Relaxed surfaces of Ag (P63/mmc)

Miller indices refer to the conventional cell with roughly a = 2.9 Å, c = 9.5 Å. A slab's termination, or an adsorbate's site, needn't be the most stable one. Unless it was free, the lattice is the bulk crystal's, which may come from another functional.

A (0001) slab (Ag4), relaxed in RPBE with the first 2 atoms held:
4
Lattice="2.9754 0 0 -1.4877 2.5768 0 0 0 21.7155" pbc="T T F"
Ag 1.488 0.859 5.962
Ag 0 0 8.389
Ag 0 1.718 10.822
Ag 0 0 13.248

A (0001) slab with O added as an adsorbate (Ag28O), relaxed in RPBE with the first 14 atoms held:
29
Lattice="-1.4877 7.7304 0 -7.4386 2.5768 0 0 0 21.7155" pbc="T T F"
Ag -1.488 0.859 5.962
Ag -5.951 3.436 5.962
Ag -2.975 3.436 5.962
Ag -7.439 6.013 5.962
Ag -4.463 6.013 5.962
Ag -1.488 6.013 5.962
Ag -5.951 8.589 5.962
Ag 0 0 8.389
Ag -4.463 2.577 8.389
Ag -1.488 2.577 8.389
Ag -5.951 5.154 8.389
Ag -2.975 5.154 8.389
Ag -7.439 7.73 8.389
Ag -4.463 7.73 8.389
Ag -2.965 1.706 10.807
Ag -7.454 4.291 10.807
Ag -4.463 4.295 10.789
Ag -1.492 4.266 10.821
Ag -5.924 6.882 10.821
Ag -2.971 6.886 10.807
Ag -7.462 9.466 10.821
Ag -4.472 2.588 13.194
Ag -2.981 5.141 13.194
Ag -5.937 5.156 13.194
Ag -7.439 7.73 13.189
Ag -1.499 2.678 13.301
Ag -4.546 7.67 13.301
Ag -8.833 10.266 13.301
O -1.488 0.859 14.465

A (0001) slab with O added as an adsorbate (Ag28O), relaxed in RPBE with the first 14 atoms held:
29
Lattice="-1.4877 7.7304 0 -7.4386 2.5768 0 0 0 21.7155" pbc="T T F"
Ag -1.488 0.859 5.962
Ag -5.951 3.436 5.962
Ag -2.975 3.436 5.962
Ag -7.439 6.013 5.962
Ag -4.463 6.013 5.962
Ag -1.488 6.013 5.962
Ag -5.951 8.589 5.962
Ag 0 0 8.389
Ag -4.463 2.577 8.389
Ag -1.488 2.577 8.389
Ag -5.951 5.154 8.389
Ag -2.975 5.154 8.389
Ag -7.439 7.73 8.389
Ag -4.463 7.73 8.389
Ag -2.977 1.688 10.806
Ag -7.422 4.276 10.809
Ag -4.437 4.308 10.806
Ag -1.512 4.289 10.809
Ag -5.943 6.896 10.809
Ag -2.975 6.871 10.824
Ag -7.463 9.464 10.806
Ag -4.463 2.577 13.173
Ag -1.486 2.593 13.195
Ag -5.966 5.147 13.195
Ag -7.425 7.721 13.195
Ag -7.359 2.636 13.321
Ag -2.964 5.055 13.321
Ag -4.554 7.77 13.321
O -2.975 6.871 14.497
